Relaxed structures from a DFT study of the etch step (*Ge)2(*GeH)GeH + H2O(g) → (*Ge)2GeH(OH) + *GeH2 (H2O breaking the Ge-Ge dimer bond) on Ge(100)-(2×1), with one H on each dimer atom

They can include metastable forms, forms that only their symmetry keeps from distorting, and reference structures, such as a clean host or a free molecule. Many lattices were held, and may come from another functional. Learned potentials proposed many of the starting structures, and made any amorphous part.

A slab (56 Ge, 26 H and 1 O atoms), relaxed in r2SCAN+rVV10 with the first 32 atoms held:
83
Lattice="11.3135 0 0 0 11.3135 0 0 0 25" pbc="T T F"
H 3.677 0.849 6.007
H 9.331 0.846 6
H 4.808 1.98 6.007
H 10.467 1.982 6
H 0.846 3.674 6
H 6.505 3.677 6.007
H 1.982 4.811 6
H 7.637 4.808 6.007
H 3.674 6.503 6
H 9.334 6.505 6.007
H 4.811 7.639 6
H 10.465 7.637 6.007
H 0.849 9.334 6.007
H 6.503 9.331 6
H 1.98 10.465 6.007
H 7.639 10.467 6
Ge 2.828 0 6.937
Ge 8.485 0 6.937
Ge 0 2.828 6.937
Ge 5.657 2.828 6.937
Ge 2.828 5.657 6.937
Ge 8.485 5.657 6.937
Ge 0 8.485 6.937
Ge 5.657 8.485 6.937
Ge 1.414 1.414 8.352
Ge 7.071 1.414 8.352
Ge 4.243 4.243 8.352
Ge 9.899 4.243 8.352
Ge 1.414 7.071 8.352
Ge 7.071 7.071 8.352
Ge 4.243 9.899 8.352
Ge 9.899 9.899 8.352
Ge 11.293 0.019 9.761
Ge 8.509 2.803 9.762
Ge 2.806 2.852 9.763
Ge 0.023 5.635 9.762
Ge 5.637 5.674 9.762
Ge 2.856 8.456 9.76
Ge 8.461 8.51 9.762
Ge 5.679 11.293 9.764
Ge 4.245 1.418 11.096
Ge 7.073 4.239 11.094
Ge 9.898 7.07 11.088
Ge 1.417 9.892 11.087
Ge 9.9 1.41 11.261
Ge 1.414 4.241 11.264
Ge 4.246 7.065 11.263
Ge 7.07 9.902 11.264
Ge 5.66 2.83 12.471
Ge 8.487 5.655 12.457
Ge 0.002 8.48 12.457
Ge 2.829 11.309 12.453
Ge 8.484 0.003 12.731
Ge 11.308 2.829 12.722
Ge 2.83 5.653 12.731
Ge 5.662 8.48 12.723
Ge 1.487 1.326 14.008
Ge 6.999 1.505 14.037
Ge 4.333 4.167 14.036
Ge 9.811 4.316 14.021
Ge 7.151 6.981 14.018
Ge 1.331 7.148 14.022
Ge 9.979 9.811 14.016
Ge 4.159 9.971 14.012
Ge 5.124 0.522 15.27
Ge 3.352 2.289 15.266
Ge 7.955 3.37 15.306
Ge 6.192 5.132 15.304
Ge 10.782 6.179 15.281
Ge 9.014 7.949 15.278
Ge 2.296 9.014 15.278
Ge 0.526 10.78 15.277
H 5.48 0.118 16.727
H 2.944 2.658 16.721
H 8.378 2.993 16.734
H 5.812 5.549 16.733
H 11.163 5.802 16.732
H 8.633 8.339 16.727
H 2.682 8.639 16.729
H 0.15 11.164 16.728
H 4.739 2.9 17.805
O 5.703 2.893 17.82
H 5.926 1.964 17.951

A slab (56 Ge, 26 H and 1 O atoms), relaxed in r2SCAN+rVV10 with the first 32 atoms held:
83
Lattice="11.3135 0 0 0 11.3135 0 0 0 25" pbc="T T F"
H 3.677 0.849 6.007
H 9.331 0.846 6
H 4.808 1.98 6.007
H 10.467 1.982 6
H 0.846 3.674 6
H 6.505 3.677 6.007
H 1.982 4.811 6
H 7.637 4.808 6.007
H 3.674 6.503 6
H 9.334 6.505 6.007
H 4.811 7.639 6
H 10.465 7.637 6.007
H 0.849 9.334 6.007
H 6.503 9.331 6
H 1.98 10.465 6.007
H 7.639 10.467 6
Ge 2.828 0 6.937
Ge 8.485 0 6.937
Ge 0 2.828 6.937
Ge 5.657 2.828 6.937
Ge 2.828 5.657 6.937
Ge 8.485 5.657 6.937
Ge 0 8.485 6.937
Ge 5.657 8.485 6.937
Ge 1.414 1.414 8.352
Ge 7.071 1.414 8.352
Ge 4.243 4.243 8.352
Ge 9.899 4.243 8.352
Ge 1.414 7.071 8.352
Ge 7.071 7.071 8.352
Ge 4.243 9.899 8.352
Ge 9.899 9.899 8.352
Ge 11.294 0.02 9.761
Ge 2.83 2.842 9.765
Ge 8.518 2.796 9.764
Ge 0.003 5.641 9.763
Ge 5.632 5.681 9.762
Ge 2.855 8.459 9.761
Ge 8.471 8.484 9.765
Ge 5.672 11.311 9.764
Ge 4.275 1.443 11.145
Ge 7.073 4.239 11.083
Ge 9.869 7.037 11.144
Ge 1.417 9.896 11.088
Ge 1.416 4.241 11.212
Ge 7.074 9.899 11.211
Ge 9.908 1.406 11.269
Ge 4.242 7.071 11.265
Ge 2.833 0.002 12.458
Ge 5.71 2.873 12.532
Ge 8.438 5.602 12.532
Ge 11.31 8.48 12.456
Ge 0.035 2.843 12.692
Ge 2.799 5.641 12.689
Ge 5.672 8.516 12.687
Ge 8.472 11.278 12.692
Ge 1.501 1.338 14.012
Ge 7.032 1.456 14.029
Ge 4.281 4.185 14.029
Ge 9.857 4.283 14.03
Ge 7.132 7.038 14.028
Ge 1.33 7.145 14.008
Ge 9.976 9.811 14.012
Ge 4.168 9.981 14.01
Ge 5.137 0.525 15.281
Ge 3.363 2.292 15.289
Ge 10.786 6.178 15.282
Ge 9.021 7.953 15.294
Ge 2.297 9.014 15.263
Ge 0.529 10.784 15.267
Ge 8.591 2.722 15.403
Ge 5.495 5.829 15.375
H 9.614 1.699 15.933
H 4.448 6.851 15.89
H 7.917 3.396 16.595
H 5.501 0.142 16.735
H 2.979 2.664 16.741
H 11.172 5.813 16.734
H 8.648 8.339 16.743
H 2.669 8.641 16.718
H 0.156 11.157 16.721
O 6.265 5.138 16.854
H 5.713 5.305 17.625

A slab (56 Ge, 26 H and 1 O atoms), relaxed in r2SCAN+rVV10 with the first 32 atoms held:
83
Lattice="11.3135 0 0 0 11.3135 0 0 0 25" pbc="T T F"
H 3.677 0.849 6.007
H 9.331 0.846 6
H 4.808 1.98 6.007
H 10.467 1.982 6
H 0.846 3.674 6
H 6.505 3.677 6.007
H 1.982 4.811 6
H 7.637 4.808 6.007
H 3.674 6.503 6
H 9.334 6.505 6.007
H 4.811 7.639 6
H 10.465 7.637 6.007
H 0.849 9.334 6.007
H 6.503 9.331 6
H 1.98 10.465 6.007
H 7.639 10.467 6
Ge 2.828 0 6.937
Ge 8.485 0 6.937
Ge 0 2.828 6.937
Ge 5.657 2.828 6.937
Ge 2.828 5.657 6.937
Ge 8.485 5.657 6.937
Ge 0 8.485 6.937
Ge 5.657 8.485 6.937
Ge 1.414 1.414 8.352
Ge 7.071 1.414 8.352
Ge 4.243 4.243 8.352
Ge 9.899 4.243 8.352
Ge 1.414 7.071 8.352
Ge 7.071 7.071 8.352
Ge 4.243 9.899 8.352
Ge 9.899 9.899 8.352
Ge 11.291 0.021 9.761
Ge 8.508 2.805 9.762
Ge 2.805 2.854 9.764
Ge 0.021 5.637 9.762
Ge 5.637 5.675 9.762
Ge 2.855 8.458 9.761
Ge 8.46 8.512 9.762
Ge 5.678 11.294 9.762
Ge 4.247 1.421 11.095
Ge 7.072 4.241 11.095
Ge 9.898 7.075 11.089
Ge 1.416 9.897 11.086
Ge 9.899 1.415 11.262
Ge 1.414 4.247 11.264
Ge 4.247 7.068 11.263
Ge 7.071 9.907 11.263
Ge 5.658 2.833 12.473
Ge 8.487 5.661 12.455
Ge 11.312 8.489 12.457
Ge 2.83 11.312 12.452
Ge 8.482 0.008 12.732
Ge 11.307 2.835 12.722
Ge 2.831 5.657 12.732
Ge 5.661 8.486 12.722
Ge 1.49 1.333 14.004
Ge 6.997 1.51 14.04
Ge 4.332 4.171 14.039
Ge 9.812 4.326 14.02
Ge 7.151 6.988 14.015
Ge 1.331 7.155 14.019
Ge 9.978 9.82 14.02
Ge 4.159 9.975 14.012
Ge 5.124 0.523 15.273
Ge 3.354 2.291 15.269
Ge 7.955 3.379 15.304
Ge 6.193 5.141 15.304
Ge 10.782 6.188 15.28
Ge 9.012 7.955 15.279
Ge 2.295 9.018 15.279
Ge 0.531 10.788 15.276
H 5.482 0.116 16.728
H 2.942 2.65 16.724
H 8.376 2.997 16.733
H 5.816 5.564 16.732
H 11.162 5.81 16.731
H 8.634 8.332 16.731
H 2.679 8.641 16.73
H 0.157 11.174 16.728
O 5.704 2.928 17.808
H 4.744 2.864 17.878
H 6.012 2.031 17.977

A slab (56 Ge, 26 H and 1 O atoms), relaxed in r2SCAN+rVV10 with the first 32 atoms held:
83
Lattice="11.3135 0 0 0 11.3135 0 0 0 25" pbc="T T F"
H 3.677 0.849 6.007
H 9.331 0.846 6
H 4.808 1.98 6.007
H 10.467 1.982 6
H 0.846 3.674 6
H 6.505 3.677 6.007
H 1.982 4.811 6
H 7.637 4.808 6.007
H 3.674 6.503 6
H 9.334 6.505 6.007
H 4.811 7.639 6
H 10.465 7.637 6.007
H 0.849 9.334 6.007
H 6.503 9.331 6
H 1.98 10.465 6.007
H 7.639 10.467 6
Ge 2.828 0 6.937
Ge 8.485 0 6.937
Ge 0 2.828 6.937
Ge 5.657 2.828 6.937
Ge 2.828 5.657 6.937
Ge 8.485 5.657 6.937
Ge 0 8.485 6.937
Ge 5.657 8.485 6.937
Ge 1.414 1.414 8.352
Ge 7.071 1.414 8.352
Ge 4.243 4.243 8.352
Ge 9.899 4.243 8.352
Ge 1.414 7.071 8.352
Ge 7.071 7.071 8.352
Ge 4.243 9.899 8.352
Ge 9.899 9.899 8.352
Ge 11.288 0.024 9.761
Ge 8.507 2.806 9.764
Ge 2.803 2.856 9.764
Ge 0.019 5.639 9.763
Ge 5.633 5.678 9.763
Ge 2.851 8.461 9.762
Ge 8.457 8.513 9.761
Ge 5.676 11.296 9.762
Ge 4.241 1.418 11.095
Ge 7.069 4.242 11.096
Ge 9.893 7.076 11.09
Ge 1.41 9.898 11.088
Ge 9.898 1.416 11.265
Ge 1.414 4.251 11.264
Ge 4.242 7.069 11.264
Ge 7.065 9.904 11.264
Ge 2.82 0.003 12.453
Ge 5.651 2.833 12.47
Ge 8.479 5.664 12.459
Ge 11.307 8.489 12.459
Ge 8.48 0.004 12.731
Ge 11.31 2.836 12.722
Ge 2.83 5.658 12.737
Ge 5.654 8.486 12.724
Ge 1.494 1.343 14.013
Ge 6.985 1.498 14.033
Ge 4.321 4.161 14.043
Ge 9.816 4.332 14.016
Ge 7.142 6.987 14.023
Ge 1.328 7.158 14.02
Ge 9.972 9.818 14.023
Ge 4.149 9.979 14.01
Ge 5.11 0.526 15.274
Ge 3.345 2.299 15.297
Ge 7.952 3.372 15.278
Ge 6.182 5.133 15.3
Ge 10.78 6.192 15.283
Ge 9.006 7.954 15.284
Ge 2.288 9.024 15.28
Ge 0.522 10.795 15.273
H 5.484 0.104 16.722
H 2.936 2.653 16.743
H 8.373 2.998 16.719
H 5.829 5.539 16.739
H 11.16 5.807 16.733
H 8.629 8.334 16.736
H 2.674 8.647 16.73
H 0.146 11.175 16.726
O 5.603 2.877 17.816
H 5.415 1.947 17.986
H 6.549 2.963 17.98

A slab (56 Ge, 26 H and 1 O atoms), relaxed in r2SCAN+rVV10 with the first 32 atoms held:
83
Lattice="11.3135 0 0 0 11.3135 0 0 0 25" pbc="T T F"
H 3.677 0.849 6.007
H 9.331 0.846 6
H 4.808 1.98 6.007
H 10.467 1.982 6
H 0.846 3.674 6
H 6.505 3.677 6.007
H 1.982 4.811 6
H 7.637 4.808 6.007
H 3.674 6.503 6
H 9.334 6.505 6.007
H 4.811 7.639 6
H 10.465 7.637 6.007
H 0.849 9.334 6.007
H 6.503 9.331 6
H 1.98 10.465 6.007
H 7.639 10.467 6
Ge 2.828 0 6.937
Ge 8.485 0 6.937
Ge 0 2.828 6.937
Ge 5.657 2.828 6.937
Ge 2.828 5.657 6.937
Ge 8.485 5.657 6.937
Ge 0 8.485 6.937
Ge 5.657 8.485 6.937
Ge 1.414 1.414 8.352
Ge 7.071 1.414 8.352
Ge 4.243 4.243 8.352
Ge 9.899 4.243 8.352
Ge 1.414 7.071 8.352
Ge 7.071 7.071 8.352
Ge 4.243 9.899 8.352
Ge 9.899 9.899 8.352
Ge 5.669 0 9.763
Ge 11.292 0.022 9.76
Ge 2.827 2.844 9.764
Ge 8.516 2.797 9.764
Ge 0.001 5.643 9.763
Ge 5.631 5.683 9.763
Ge 2.853 8.461 9.762
Ge 8.469 8.487 9.764
Ge 4.271 1.445 11.143
Ge 7.072 4.241 11.084
Ge 9.868 7.042 11.143
Ge 1.415 9.899 11.089
Ge 1.413 4.242 11.211
Ge 7.071 9.901 11.212
Ge 9.906 1.407 11.269
Ge 4.242 7.073 11.266
Ge 2.833 0.004 12.459
Ge 5.708 2.874 12.531
Ge 8.441 5.603 12.53
Ge 11.309 8.481 12.457
Ge 0.034 2.842 12.691
Ge 2.796 5.642 12.688
Ge 5.674 8.516 12.691
Ge 8.47 11.279 12.693
Ge 1.501 1.34 14.014
Ge 7.029 1.456 14.028
Ge 4.275 4.183 14.028
Ge 9.859 4.282 14.028
Ge 7.136 7.035 14.03
Ge 1.331 7.146 14.008
Ge 9.975 9.812 14.013
Ge 4.17 9.984 14.011
Ge 5.136 0.527 15.285
Ge 3.361 2.293 15.295
Ge 10.79 6.175 15.283
Ge 9.025 7.95 15.295
Ge 2.298 9.017 15.262
Ge 0.529 10.786 15.265
Ge 8.583 2.731 15.402
Ge 5.49 5.824 15.373
H 4.455 6.862 15.879
H 9.596 1.714 15.958
H 7.894 3.421 16.576
H 5.504 0.14 16.737
H 2.975 2.668 16.745
H 11.176 5.807 16.735
H 8.649 8.336 16.745
H 2.668 8.643 16.717
H 0.155 11.158 16.719
O 6.206 5.098 16.863
H 5.823 5.511 17.644

A slab (56 Ge, 26 H and 1 O atoms), relaxed in r2SCAN+rVV10 with the first 32 atoms held:
83
Lattice="11.3135 0 0 0 11.3135 0 0 0 25" pbc="T T F"
H 3.677 0.849 6.007
H 9.331 0.846 6
H 4.808 1.98 6.007
H 10.467 1.982 6
H 0.846 3.674 6
H 6.505 3.677 6.007
H 1.982 4.811 6
H 7.637 4.808 6.007
H 3.674 6.503 6
H 9.334 6.505 6.007
H 4.811 7.639 6
H 10.465 7.637 6.007
H 0.849 9.334 6.007
H 6.503 9.331 6
H 1.98 10.465 6.007
H 7.639 10.467 6
Ge 2.828 0 6.937
Ge 8.485 0 6.937
Ge 0 2.828 6.937
Ge 5.657 2.828 6.937
Ge 2.828 5.657 6.937
Ge 8.485 5.657 6.937
Ge 0 8.485 6.937
Ge 5.657 8.485 6.937
Ge 1.414 1.414 8.352
Ge 7.071 1.414 8.352
Ge 4.243 4.243 8.352
Ge 9.899 4.243 8.352
Ge 1.414 7.071 8.352
Ge 7.071 7.071 8.352
Ge 4.243 9.899 8.352
Ge 9.899 9.899 8.352
Ge 11.293 0.021 9.76
Ge 2.829 2.843 9.765
Ge 8.515 2.799 9.764
Ge 0.002 5.642 9.764
Ge 5.632 5.682 9.763
Ge 2.853 8.461 9.76
Ge 8.47 8.485 9.765
Ge 5.671 11.312 9.763
Ge 4.274 1.444 11.144
Ge 7.073 4.241 11.085
Ge 9.871 7.042 11.145
Ge 1.417 9.899 11.088
Ge 1.414 4.241 11.212
Ge 7.072 9.9 11.211
Ge 9.906 1.408 11.268
Ge 4.241 7.072 11.265
Ge 2.829 0.008 12.459
Ge 5.709 2.875 12.532
Ge 8.439 5.606 12.531
Ge 11.308 8.485 12.459
Ge 0.034 2.844 12.692
Ge 2.794 5.645 12.688
Ge 5.668 8.521 12.688
Ge 8.47 11.28 12.692
Ge 1.499 1.342 14.017
Ge 7.03 1.457 14.029
Ge 4.273 4.182 14.025
Ge 9.858 4.286 14.028
Ge 7.13 7.04 14.024
Ge 1.33 7.151 14.01
Ge 9.972 9.815 14.015
Ge 4.164 9.986 14.011
Ge 5.136 0.527 15.284
Ge 3.362 2.293 15.295
Ge 10.788 6.179 15.283
Ge 9.02 7.952 15.292
Ge 2.294 9.021 15.267
Ge 0.524 10.789 15.268
Ge 8.576 2.74 15.403
Ge 5.479 5.836 15.363
H 4.436 6.872 15.857
H 9.589 1.726 15.967
H 7.881 3.433 16.573
H 5.501 0.142 16.737
H 2.978 2.667 16.746
H 11.173 5.814 16.736
H 8.646 8.336 16.743
H 2.666 8.649 16.722
H 0.151 11.161 16.723
O 6.199 5.133 16.861
H 5.754 5.487 17.638

A slab (56 Ge, 26 H and 1 O atoms), relaxed in r2SCAN+rVV10 with the first 32 atoms held:
83
Lattice="11.3135 0 0 0 11.3135 0 0 0 25" pbc="T T F"
H 3.677 0.848 6.007
H 9.331 0.846 6
H 4.808 1.98 6.007
H 10.467 1.982 6
H 0.846 3.674 6
H 6.505 3.677 6.007
H 1.982 4.811 6
H 7.637 4.808 6.007
H 3.674 6.503 6
H 9.334 6.505 6.007
H 4.811 7.639 6
H 10.465 7.637 6.007
H 0.848 9.334 6.007
H 6.503 9.331 6
H 1.98 10.465 6.007
H 7.639 10.467 6
Ge 2.828 0 6.937
Ge 8.485 0 6.937
Ge 0 2.828 6.937
Ge 5.657 2.828 6.937
Ge 2.828 5.657 6.937
Ge 8.485 5.657 6.937
Ge 0 8.485 6.937
Ge 5.657 8.485 6.937
Ge 1.414 1.414 8.352
Ge 7.071 1.414 8.352
Ge 4.243 4.243 8.352
Ge 9.899 4.243 8.352
Ge 1.414 7.071 8.352
Ge 7.071 7.071 8.352
Ge 4.243 9.899 8.352
Ge 9.899 9.899 8.352
Ge 5.67 0 9.763
Ge 11.295 0.019 9.761
Ge 2.828 2.843 9.765
Ge 8.516 2.797 9.765
Ge 0.001 5.643 9.764
Ge 5.631 5.683 9.764
Ge 2.854 8.458 9.762
Ge 8.47 8.486 9.765
Ge 4.272 1.443 11.146
Ge 7.073 4.239 11.085
Ge 9.87 7.041 11.144
Ge 1.418 9.896 11.091
Ge 1.414 4.242 11.213
Ge 7.07 9.901 11.212
Ge 9.908 1.407 11.268
Ge 4.24 7.072 11.269
Ge 2.833 0.002 12.463
Ge 5.704 2.878 12.532
Ge 8.439 5.605 12.531
Ge 11.309 8.482 12.461
Ge 0.041 2.836 12.692
Ge 2.796 5.641 12.693
Ge 5.672 8.516 12.691
Ge 8.476 11.275 12.691
Ge 1.503 1.335 14.02
Ge 7.016 1.443 14.022
Ge 4.278 4.187 14.034
Ge 9.873 4.294 14.023
Ge 7.127 7.032 14.029
Ge 1.33 7.148 14.014
Ge 9.976 9.812 14.019
Ge 4.166 9.979 14.016
Ge 5.129 0.524 15.293
Ge 3.36 2.298 15.298
Ge 10.786 6.186 15.292
Ge 9.013 7.955 15.294
Ge 2.298 9.012 15.276
Ge 0.53 10.782 15.273
Ge 8.61 2.702 15.366
Ge 5.479 5.836 15.39
H 9.619 1.691 15.94
H 4.441 6.876 15.855
H 7.968 3.346 16.611
H 5.508 0.143 16.742
H 2.975 2.667 16.748
H 11.167 5.811 16.742
H 8.642 8.34 16.743
H 2.67 8.639 16.729
H 0.153 11.159 16.724
H 6.763 4.554 16.851
O 6.084 5.232 16.963
